Relaxed surfaces of TlNbV2O8 (P21/m)

Miller indices refer to the conventional cell with roughly a = 7.9 Å, b = 8.6 Å, c = 5.2 Å, beta = 82.0°. A slab's termination, or an adsorbate's site, needn't be the most stable one. Unless it was free, the lattice is the bulk crystal's, which may come from another functional.

A (100) slab (4 Nb, 32 O, 4 Tl and 8 V atoms), relaxed in r2SCAN:
48
Lattice="5.2314 0 0 0 8.8139 0 0 0 29.4288" pbc="T T F"
Tl 0.019 6.61 7.546
O 3.409 4.868 8.236
O 3.409 8.353 8.236
O 3.536 2.203 8.94
O 1.223 0.88 9.052
O 1.223 3.527 9.052
V 2.882 0.514 9.393
V 2.882 3.893 9.393
O 0.098 6.61 10.013
Nb 0.253 2.203 10.229
O 4.275 0.712 10.789
O 4.275 3.695 10.789
O 2.418 5.12 10.813
O 2.418 8.101 10.813
Nb 1.223 6.61 11.351
O 1.369 2.203 11.562
V 3.818 4.914 12.202
V 3.818 8.307 12.202
O 0.248 5.306 12.556
O 0.248 7.915 12.556
O 3.15 6.61 12.662
O 3.274 0.432 13.371
O 3.274 3.974 13.371
Tl 1.372 2.203 14.173
Tl 1.484 6.61 15.256
O 4.814 4.839 16.058
O 4.814 8.381 16.058
O 4.939 2.203 16.767
O 2.609 0.899 16.873
O 2.609 3.508 16.873
V 4.27 0.507 17.226
V 4.27 3.9 17.226
O 1.488 6.61 17.866
Nb 1.634 2.203 18.077
O 0.439 0.713 18.615
O 0.439 3.694 18.615
O 3.813 5.119 18.64
O 3.813 8.102 18.64
Nb 2.604 6.61 19.2
O 2.759 2.203 19.416
V 5.206 4.921 20.036
V 5.206 8.3 20.036
O 1.634 5.287 20.376
O 1.634 7.934 20.376
O 4.552 6.61 20.488
O 4.679 0.461 21.192
O 4.679 3.946 21.192
Tl 2.838 2.203 21.883

A (101) slab (6 Nb, 48 O, 6 Tl and 12 V atoms), relaxed in r2SCAN:
72
Lattice="8.7064 0 0 0 8.8139 0 0 0 28.3794" pbc="T T F"
O 4.846 2.203 7.213
O 3.866 5.14 7.577
O 3.866 8.081 7.577
O 6.523 0.07 7.699
O 6.523 4.337 7.699
V 5.026 0.569 7.95
V 5.026 3.838 7.95
Tl 8.45 2.203 8.286
Nb 3.106 6.61 8.606
O 2.387 2.203 8.732
O 1.583 5.332 9.183
O 1.583 7.889 9.183
O 4.876 0.897 9.644
O 4.876 3.51 9.644
Nb 3.393 2.203 10.139
O 4.007 6.61 10.074
O 8.482 0.444 10.641
O 8.482 3.963 10.641
V 1.056 4.94 10.761
V 1.056 8.281 10.761
O 2.505 0.689 11.054
O 2.505 3.718 11.054
O 0.327 6.61 11.169
Tl 6.064 6.61 11.63
Tl 6.889 2.203 12.066
O 3.838 2.203 12.482
O 1.673 5.141 12.665
O 1.673 8.08 12.665
V 3.142 0.507 12.892
V 3.142 3.9 12.892
O 4.431 4.844 12.921
O 4.431 8.377 12.921
O 0.491 2.203 13.245
Nb 0.678 6.61 13.534
O 7.857 5.303 13.848
O 7.857 7.918 13.848
O 2.701 0.896 14.531
O 2.701 3.511 14.531
Nb 1.173 2.203 14.845
O 1.36 6.61 15.135
O 6.127 0.437 15.458
O 6.127 3.97 15.458
V 7.415 4.913 15.488
V 7.415 8.307 15.488
O 0.178 0.734 15.714
O 0.178 3.673 15.714
O 6.72 6.61 15.897
Tl 3.669 6.61 16.313
Tl 4.493 2.203 16.75
O 1.524 2.203 17.21
O 8.053 5.096 17.325
O 8.053 8.125 17.325
V 0.795 0.533 17.619
V 0.795 3.874 17.619
O 2.075 4.851 17.738
O 2.075 8.37 17.738
Nb 7.164 6.61 18.24
O 6.551 2.203 18.306
O 5.682 5.304 18.736
O 5.682 7.917 18.736
O 0.269 0.925 19.197
O 0.269 3.482 19.197
O 8.171 6.61 19.647
Nb 7.452 2.203 19.774
Tl 2.107 6.61 20.094
V 5.531 4.976 20.43
V 5.531 8.245 20.43
O 4.034 4.477 20.68
O 4.034 8.744 20.68
O 6.691 0.733 20.802
O 6.691 3.674 20.802
O 5.712 6.61 21.167

A (22-1) slab (10 Nb, 80 O, 10 Tl and 20 V atoms), relaxed in r2SCAN with the first 50 atoms held:
120
Lattice="11.877 0 0 5.2823 12.6195 0 0 0 28.5649" pbc="T T F"
Nb 5.285 10.018 11.722
O 3.982 8.521 11.834
Nb 13.708 4.837 12.025
O 5.638 5.415 12.12
O 12.592 6.919 12.062
O 16.162 11.384 12.11
O 5.562 2.015 12.217
Tl 10.477 10.759 12.209
V 14.071 8.03 12.357
O 12.047 3.826 12.608
O 1.557 0.581 12.696
O 8.832 8.654 12.68
V 12.193 2.119 12.919
V 7.429 8.135 13.236
O 10.79 1.601 13.476
O 7.575 6.428 13.547
O 6.188 9.673 13.46
V 5.551 2.224 13.798
O 14.06 8.239 13.939
Tl 14.427 12.114 13.947
O 2.107 4.839 14.036
O 8.743 11.489 14.046
O 7.03 3.335 14.094
Nb 5.914 5.417 14.131
O 4.611 3.92 14.244
O 3.764 1.734 14.321
Nb 2.46 0.236 14.434
O 6.267 0.814 14.529
O 1.345 2.318 14.471
O 4.914 6.784 14.519
Tl 11.107 6.158 14.618
O 11.474 10.034 14.626
V 2.823 3.429 14.766
O 6.081 11.845 15.018
O 9.461 4.053 15.089
O 7.469 8.599 15.105
V 6.227 10.138 15.329
V 8.059 3.535 15.646
O 6.817 5.073 15.869
O 4.825 9.619 15.885
O 8.205 1.827 15.957
V 11.463 10.243 16.208
O 2.812 3.638 16.348
O 2.737 0.238 16.445
Tl 3.179 7.514 16.356
Nb 6.543 0.817 16.54
O 9.372 6.888 16.455
O 12.941 11.354 16.503
O 9.675 9.752 16.731
Nb 8.372 8.255 16.843
O 16.189 10.965 7.393
O 13.356 5.26 7.529
Tl 3.411 7.315 7.466
O 11.641 3.188 8.376
O 13.387 8.451 8.447
V 12.216 4.871 8.59
O 11.061 6.123 8.777
V 16.099 11.29 8.934
O 9.724 0.46 8.968
O 7.109 1.33 9.196
O 11.991 11.247 9.228
O 5.551 12.6 9.403
O 14.453 10.772 9.526
Nb 10.962 1.824 9.565
V 7.932 0.006 9.684
Tl 4.813 2.442 9.738
Nb 12.872 9.641 9.659
O 5.074 9.993 9.741
O 4.861 6.622 9.805
O 2.904 0.598 10.212
O 12.791 5.179 10.247
O 11.306 8.429 10.287
O 9.825 2.701 10.534
V 11.411 6.743 10.574
V 1.506 0.114 10.817
O 12.249 1.738 11.047
O 6.946 11.06 11.158
O 7.982 0.043 11.301
O 10.104 6.238 11.331
V 4.928 6.839 11.386
O 2.839 3.501 11.598
Tl 8.234 4.261 11.588
O 13.365 9.403 11.575
O 6.392 7.917 11.695
O 3.118 6.34 11.903
O 10.538 11.933 16.662
O 7.265 10.356 16.87
Tl 12.017 1.392 16.976
O 5.535 2.152 16.967
O 12.168 8.87 16.99
V 8.729 11.434 17.179
O 15.43 12.035 17.234
O 12.27 5.61 17.264
O 6.711 7.213 17.407
O 8.002 3.915 17.518
V 6.869 5.539 17.748
O 10.426 2.952 18.031
V 14.123 11.53 17.991
O 7.46 0.474 18.318
O 14.227 9.844 18.278
O 5.47 5.055 18.353
Tl 3.562 3.211 18.826
O 8.582 8.28 18.824
O 8.795 11.65 18.76
V 12.319 5.647 18.88
Nb 12.661 8.632 18.905
Nb 9.289 3.829 19
O 11.081 7.501 19.038
O 8.105 5.673 19.162
O 13.543 7.026 19.337
O 13.142 4.323 19.369
O 10.527 5.194 19.597
V 9.435 6.983 19.631
O 14.473 12.15 19.788
V 8.036 0.782 19.975
O 12.146 9.822 20.118
O 8.61 2.465 20.189
O 6.895 0.393 21.036
Tl 10.246 10.957 21.099
O 9.345 7.308 21.172

A (110) slab (4 Nb, 32 O, 4 Tl and 8 V atoms), relaxed in r2SCAN with the first 16 atoms held:
48
Lattice="5.2314 0 0 1.4285 11.7908 0 0 0 25.5292" pbc="T T F"
O 2.625 7.309 10.857
Nb 1.667 9.099 10.905
O 4.831 5.776 11.121
V 4.287 7.255 11.373
Tl 1.47 3.892 11.68
O 2.81 9.968 11.883
O 3.257 0.701 12.043
O 5.687 8.336 12.285
O 3.83 7.271 13.245
O 4.831 3.115 13.486
O 1.475 5.639 13.646
Tl 2.815 11.715 13.849
V 5.229 8.352 14.156
O 4.686 9.83 14.408
Nb 2.618 6.508 14.624
O 1.66 8.298 14.672
O 0.233 0.268 7.446
O 2.508 2.229 7.387
O 4.796 9.648 7.648
O 5.249 2.997 8.356
Tl 5.879 5.983 8.403
Nb 1.137 1.269 8.471
V 3.522 3.147 8.473
O 3.091 4.722 8.541
V 4.266 9.799 9.114
O 2.608 9.266 9.151
O 3.852 11.71 9.276
O 3.014 2.314 9.931
O 4.953 8.175 9.906
O 5.361 1.15 10.281
O 5.635 10.548 10.34
V 3.741 0.597 10.517
V 4.348 3.219 15.013
O 2.728 2.666 15.249
O 3.882 5.059 15.19
O 5.074 1.502 15.598
O 4.564 7.432 15.623
O 5.665 3.897 16.253
V 5.251 5.808 16.415
O 1.678 6.341 16.378
O 6.425 10.885 16.988
V 4.566 0.669 17.056
Nb 1.72 2.547 17.058
Tl 3.638 9.624 17.126
O 2.84 0.819 17.174
O 4.721 5.959 17.881
O 0.349 1.587 18.142
O 2.623 3.548 18.083

A (12-1) slab (8 Nb, 64 O, 8 Tl and 16 V atoms), relaxed in r2SCAN with the first 36 atoms held:
96
Lattice="10.2807 0 0 3.5028 11.8834 0 0 0 26.772" pbc="T T F"
O 7.232 1.321 11.436
O 7.859 8.812 11.668
V 9.904 4.615 11.844
O 0.969 0.89 11.911
Nb 9.512 0.906 11.894
O 7.932 4.872 11.862
O 5.809 6.838 11.905
Nb 7.546 6.822 11.922
O 9.127 2.856 11.954
V 7.154 3.113 11.972
O 12.703 10.8 12.148
O 9.826 6.408 12.381
V 3.765 9.818 12.662
O 11.248 4.202 12.873
O 3.226 8.336 12.902
O 5.738 9.861 12.916
Tl 3.803 5.698 13.166
O 3.552 2.033 13.302
O 6.615 3.022 13.47
Tl 9.867 11.241 13.606
O 9.2 0.853 13.899
O 7.932 7.077 13.856
O 10.444 8.603 13.87
V 9.904 7.121 14.11
O 3.844 10.531 14.391
O 11.248 6.139 14.624
V 3.012 1.942 14.8
O 1.04 2.199 14.818
Nb 6.123 10.116 14.85
O 2.235 0.183 14.91
V 0.263 0.44 14.928
Nb 10.935 4.149 14.878
O 9.198 4.165 14.861
O 7.86 10.101 14.867
O 5.811 8.126 15.104
O 2.934 3.734 15.336
O 10.077 1.303 7.397
O 7.29 7.248 7.43
Tl 9.931 4.108 7.648
O 4.342 3.915 7.909
O 2.241 5.734 7.881
O 7.709 0.014 7.998
O 7.468 3.268 8.076
O 3.556 10.474 8.092
V 9.405 0.112 8.234
O 4.543 7.282 8.421
V 3.671 5.525 8.606
V 6.602 7.098 8.845
Nb 5.919 3.5 8.875
O 6.053 5.423 9.085
Nb 3.991 8.971 9.219
O 5.707 1.462 9.255
Tl 10.204 8.311 9.285
O 6.188 8.84 9.515
V 7.02 0.474 9.741
O 12.727 8.443 9.799
O 9.142 0.62 9.922
O 7.969 6.928 9.974
O 3.382 5.223 10.177
O 9.979 10.935 10.207
O 10.396 4.649 10.325
Tl 3.043 2.094 10.742
O 7.005 11.207 10.808
O 5.866 3.486 10.896
O 4.505 9.824 10.907
V 6.485 9.741 11.145
V 7.185 7.198 15.627
O 4.301 1.569 15.876
O 9.165 7.115 15.865
Tl 7.124 2.961 16.03
O 6.665 5.731 15.964
O 10.052 0.406 16.447
O 3.69 6.004 16.565
O 10.288 11.716 16.595
O 5.7 10.01 16.798
O 11.305 4.435 16.85
V 3.147 4.581 17.031
O 11.224 8.496 16.973
O 7.482 8.099 17.257
O 4.46 3.593 17.517
Tl 3.465 8.628 17.487
Nb 9.678 7.968 17.553
O 7.616 11.515 17.687
Nb 4.248 1.555 17.897
V 7.068 9.84 17.927
V 9.999 11.413 18.166
O 9.127 9.656 18.351
V 11.042 4.943 18.538
O 2.699 1.787 18.696
O 10.113 6.465 18.68
O 2.458 5.041 18.774
O 5.825 1.14 18.863
O 11.428 11.204 18.891
Tl 10.516 0.947 19.124
O 6.379 9.69 19.342
O 10.371 3.752 19.375

A (210) slab (8 Nb, 64 O, 8 Tl and 16 V atoms), relaxed in r2SCAN:
96
Lattice="5.2314 0 0 1.4285 19.2893 0 0 0 30.5662" pbc="T T F"
O 4.856 16.24 7.43
O 1.754 18.568 7.951
O 2.617 1.147 8.518
O 2.662 15.383 8.732
V 4.328 15.897 8.857
O 4.99 14.12 9.15
Nb 2.667 19.186 9.237
Tl 1.459 9.652 9.52
O 4.85 11.396 9.528
O 3.926 17.663 9.616
O 0.12 1.585 9.67
V 3.624 1.671 9.843
O 2.667 12.948 9.783
V 4.337 12.768 10.196
O 5.703 16.238 10.237
Nb 1.701 14.653 10.279
O 3.207 3.163 10.366
Tl 0.755 4.199 10.622
O 4.857 8.097 10.901
O 1.662 18.525 10.92
O 3.111 0.441 10.981
V 5.283 17.915 10.987
O 5.72 13.472 11.426
O 2.772 15.184 11.552
O 1.546 10.476 11.857
O 3.869 12.171 12.006
O 2.674 7.219 12.217
V 4.325 7.728 12.362
O 4.88 17.524 12.489
O 4.982 5.968 12.651
O 4.898 3.321 13.097
O 3.886 9.419 13.148
Nb 2.689 11.019 13.064
V 5.284 12.913 13.173
Tl 1.649 1.009 13.347
O 2.649 4.828 13.295
O 5.74 8.103 13.696
O 1.706 12.67 13.681
V 4.31 4.64 13.793
Nb 1.697 6.523 13.855
O 4.732 14.224 13.9
Tl 2.903 16.17 13.908
O 4.619 11.51 14.278
V 5.292 9.8 14.51
O 4.742 0.168 14.606
O 1.73 10.256 14.7
O 0.45 5.436 14.985
O 2.831 7.062 15.055
O 1.455 2.478 15.511
O 3.835 4.103 15.581
O 3.984 18.573 15.866
O 4.775 9.372 15.96
V 5.653 19.029 16.057
O 6.326 17.319 16.288
Nb 2.589 3.017 16.712
Tl 2.811 12.66 16.658
O 6.213 14.606 16.666
V 5.207 4.9 16.773
O 3.776 1.437 16.871
O 4.008 16.159 16.885
Tl 2.636 8.531 17.219
O 1.636 4.712 17.271
O 0.4 0.121 17.418
V 5.661 15.916 17.393
O 4.619 6.219 17.47
Nb 3.025 17.81 17.503
O 4.535 3.572 17.915
O 6.066 11.305 18.077
V 5.192 1.812 18.204
O 1.611 2.321 18.349
O 1.845 16.659 18.56
O 4.168 18.353 18.709
O 2.942 13.645 19.014
O 5.225 15.357 19.14
O 1.174 9.099 19.586
O 4.051 10.304 19.646
V 5.662 10.914 19.579
O 4.66 1.443 19.665
Tl 3.53 5.34 19.944
O 1.079 6.377 20.2
O 5.242 12.591 20.329
Nb 4.013 14.176 20.287
V 1.376 16.061 20.371
V 0.662 7.869 20.724
O 3.047 15.881 20.783
O 4.166 7.955 20.896
O 1.787 11.166 20.95
O 6.095 17.433 21.038
Tl 4.255 19.178 21.046
Nb 3.047 9.643 21.329
O 5.955 14.709 21.416
V 1.386 12.932 21.709
O 3.052 13.446 21.834
O 1.668 8.393 22.048
O 3.96 10.262 22.615
O 6.089 12.589 23.136

A (210) slab (12 Nb, 96 O, 12 Tl and 24 V atoms), relaxed in r2SCAN:
144
Lattice="5.2314 0 0 1.4285 19.2893 0 0 0 37.7235" pbc="T T F"
O 4.834 16.199 7.435
O 1.744 18.542 7.927
O 2.607 1.127 8.478
O 2.641 15.359 8.749
V 4.307 15.873 8.867
O 4.968 14.101 9.179
Nb 2.657 19.172 9.208
Tl 1.493 9.7 9.531
O 5.341 1.576 9.627
O 4.827 11.382 9.573
O 3.913 17.651 9.603
V 3.614 1.663 9.797
O 2.643 12.931 9.816
V 4.314 12.756 10.235
O 5.685 16.227 10.244
O 3.195 3.158 10.311
Nb 1.679 14.64 10.302
Tl 0.743 4.206 10.577
O 3.101 0.443 10.945
O 4.881 8.134 10.92
O 1.65 18.525 10.895
V 5.272 17.915 10.971
O 5.7 13.469 11.459
O 2.756 15.18 11.567
O 1.538 10.471 11.882
O 3.849 12.171 12.046
O 2.693 7.234 12.215
V 4.346 7.741 12.372
O 4.87 17.544 12.479
O 5.009 5.982 12.63
O 4.92 3.321 13.042
Nb 2.671 11.006 13.101
O 3.881 9.418 13.179
V 5.265 12.911 13.21
Tl 1.633 1.072 13.275
O 2.685 4.841 13.276
O 5.741 8.103 13.729
O 1.687 12.667 13.714
V 4.343 4.639 13.759
Nb 1.724 6.539 13.849
O 4.714 14.221 13.939
Tl 2.913 16.188 13.906
O 4.597 11.512 14.318
O 4.8 0.132 14.586
V 5.27 9.794 14.555
O 1.705 10.27 14.734
O 0.499 5.404 14.945
O 2.854 7.063 15.059
O 1.497 2.455 15.496
O 3.878 4.092 15.546
O 4.043 18.545 15.86
O 4.727 9.373 15.996
V 5.708 19.019 16.042
O 6.375 17.293 16.28
Tl 2.874 12.593 16.612
Nb 2.645 3.007 16.679
V 5.263 4.883 16.741
O 6.262 14.598 16.669
O 3.836 1.421 16.834
O 4.053 16.137 16.897
O 1.696 4.699 17.235
O 0.461 0.108 17.398
O 4.71 6.226 17.397
Tl 2.795 8.166 17.441
V 5.715 15.922 17.369
Nb 3.094 17.818 17.507
O 4.595 3.552 17.875
O 1.009 11.263 18.098
V 5.251 1.818 18.171
O 1.68 2.315 18.331
O 1.883 16.664 18.575
O 4.249 18.338 18.695
O 2.893 13.671 19.028
O 5.259 15.345 19.149
O 4.033 10.405 19.393
O 4.705 1.457 19.625
V 5.694 10.902 19.553
O 1.119 9.168 19.848
Nb 4.048 14.191 20.217
Tl 2.918 4.554 20.283
O 1.003 6.494 20.326
O 5.253 12.612 20.325
V 1.427 16.087 20.354
O 4.018 8.021 20.488
O 3.089 15.872 20.827
O 1.878 11.299 20.889
V 5.683 7.837 20.982
Nb 3.069 9.713 21.045
Tl 2.84 0.127 21.111
O 6.112 17.411 21.055
O 5.999 14.716 21.444
O 0.987 3.346 21.728
V 1.434 12.99 21.682
O 3.1 13.464 21.864
O 1.836 8.627 22.177
O 4.217 10.265 22.228
O 2.859 5.656 22.664
O 5.214 7.316 22.778
O 4.009 2.45 22.99
O 6.146 12.588 23.137
V 0.444 2.926 23.168
O 1.117 1.208 23.405
Tl 4.229 15.821 23.818
O 2.429 17.788 23.784
Nb 3.99 6.181 23.874
O 4.026 0.053 24.01
O 5.204 4.617 23.995
V 1.371 8.081 23.965
O 3.028 7.879 24.448
Tl 4.081 11.648 24.448
O 1.833 3.301 24.544
V 1.877 19.099 24.514
Nb 3.043 1.714 24.622
O 0.793 9.399 24.682
O 0.704 6.738 25.093
O 2.272 14.465 25.245
V 1.368 4.979 25.351
O 3.021 5.486 25.509
O 1.865 0.549 25.678
O 4.176 2.249 25.841
O 4.387 16.829 26.157
O 1.442 18.54 26.264
O 0.833 4.586 26.803
O 2.612 12.277 26.779
O 5.492 13.484 26.828
V 1.87 14.094 26.752
Tl 4.971 8.514 27.146
O 2.518 9.562 27.412
Nb 5.463 17.369 27.421
O 1.457 15.782 27.48
V 2.828 19.253 27.488
V 2.1 11.057 27.926
O 4.499 19.079 27.907
O 5.604 11.144 28.096
O 3.229 14.358 28.12
O 0.887 1.337 28.15
Tl 4.221 3.02 28.192
Nb 4.486 12.837 28.516
O 2.174 17.908 28.544
V 2.836 16.136 28.857
O 4.502 16.65 28.975
O 3.107 11.593 29.245
O 5.398 13.467 29.796
O 2.308 15.811 30.289

A (131) slab (10 Nb, 80 O, 10 Tl and 20 V atoms), relaxed in r2SCAN with the first 46 atoms held:
120
Lattice="8.7064 0 0 -1.8511 16.6433 0 0 0 26.9911" pbc="T T F"
V 1.011 1.283 11.264
Nb -1.194 14.715 11.277
O 7.285 8.24 11.664
Tl 0.438 5.615 11.764
O 4.999 2.865 11.941
O 0.28 10.319 11.924
O 8.426 1.799 12.047
O 6.116 5.29 11.966
O 6.228 10.666 12.053
O -0.517 13.358 12.125
O -0.193 16.233 12.082
O 2.478 1.762 12.417
O 2.802 4.637 12.374
O 4.763 7.328 12.446
O 4.876 12.705 12.533
O 2.565 16.196 12.451
O 2.005 7.676 12.575
O 5.992 15.129 12.558
Tl 1.847 12.38 12.735
O 3.707 9.755 12.835
V 3.126 0.068 13.235
Nb 3.479 3.28 13.221
V 3.296 8.153 13.383
V 5.411 5.849 13.609
Nb 5.227 10.723 13.77
V 5.581 13.934 13.756
O 4.999 4.248 14.156
Tl 6.86 1.623 14.256
O 6.701 6.327 14.416
O 0.863 15.517 14.433
O 3.831 1.298 14.458
O 3.943 6.675 14.545
O 4.29 14.45 14.54
O 5.904 9.366 14.617
O 6.228 12.241 14.574
O 0.517 0.645 14.866
O 2.478 3.336 14.938
O 0.28 12.204 14.944
O 7.048 14.413 14.909
O 2.59 8.713 15.025
O -0.28 3.684 15.067
O 3.707 11.138 15.05
Tl -0.438 8.388 15.227
O 1.422 5.763 15.327
V -1.011 12.72 15.727
Nb -0.657 15.931 15.714
O 0.02 15.22 7.076
O 7.059 9.372 7.334
O 5.877 12.02 7.308
O 2.688 3.89 7.497
O 0.435 7.507 7.477
O 3.79 6.41 7.61
O 0.052 12.291 7.651
O 6.185 15.976 7.686
O 1.3 1.162 7.82
Tl -0.115 4.734 8.034
Nb 7.203 11.193 7.974
Tl 2.96 8.738 8.1
V 0.611 13.944 8.057
O 2.202 14.033 8.229
V -0.752 8.189 8.336
V -1.068 16.229 8.27
O 4.044 1.072 8.394
Nb 2.81 2.31 8.562
V 3.301 5.25 8.656
O 7.131 6.955 9.241
Tl 3.897 15.932 9.334
O 1.915 5.768 9.387
O -0.121 9.289 9.524
O -0.214 14.609 9.482
O 3.935 3.572 9.62
O 6.689 3.624 9.914
O 4.921 8.616 9.911
O 6.938 11.227 9.882
O 0.341 0.04 10.046
O 4.717 5.761 9.951
O 1.512 2.435 10.073
O 4.211 11.718 10.144
O 6.025 13.732 10.342
V 5.387 4.06 10.73
Nb 5.68 7.27 10.695
V 5.525 12.146 10.902
V -1.012 9.831 11.139
V 1.012 4.171 15.852
V 3.181 1.857 16.089
Nb 3.027 6.733 16.296
V 3.319 9.943 16.261
O 2.682 0.271 16.649
O 4.495 2.285 16.847
O 7.195 11.568 16.918
O -0.341 13.963 16.946
O 3.99 8.242 17.04
O 1.769 2.776 17.109
O 3.785 5.386 17.08
O 2.017 10.379 17.077
O 4.772 10.431 17.371
O 0.121 4.714 17.468
O -1.637 16.038 17.509
O 6.792 8.235 17.604
Tl 2.958 14.714 17.657
O 1.576 7.048 17.751
V 5.406 8.753 18.335
Nb 5.896 11.693 18.429
O 4.662 12.93 18.597
V 0.752 5.814 18.655
V -0.783 14.417 18.721
O 4.653 16.613 18.762
V 8.096 0.059 18.934
Tl 5.746 5.264 18.891
Nb 1.503 2.809 19.017
Tl 0.115 9.269 18.958
O -1.3 12.841 19.171
O -0.052 1.712 19.34
O 0.67 14.67 19.305
O 4.917 7.593 19.381
O -0.435 6.496 19.514
O 6.019 10.113 19.494
O 2.829 1.983 19.683
O 1.648 4.631 19.657
O 6.835 15.426 19.915
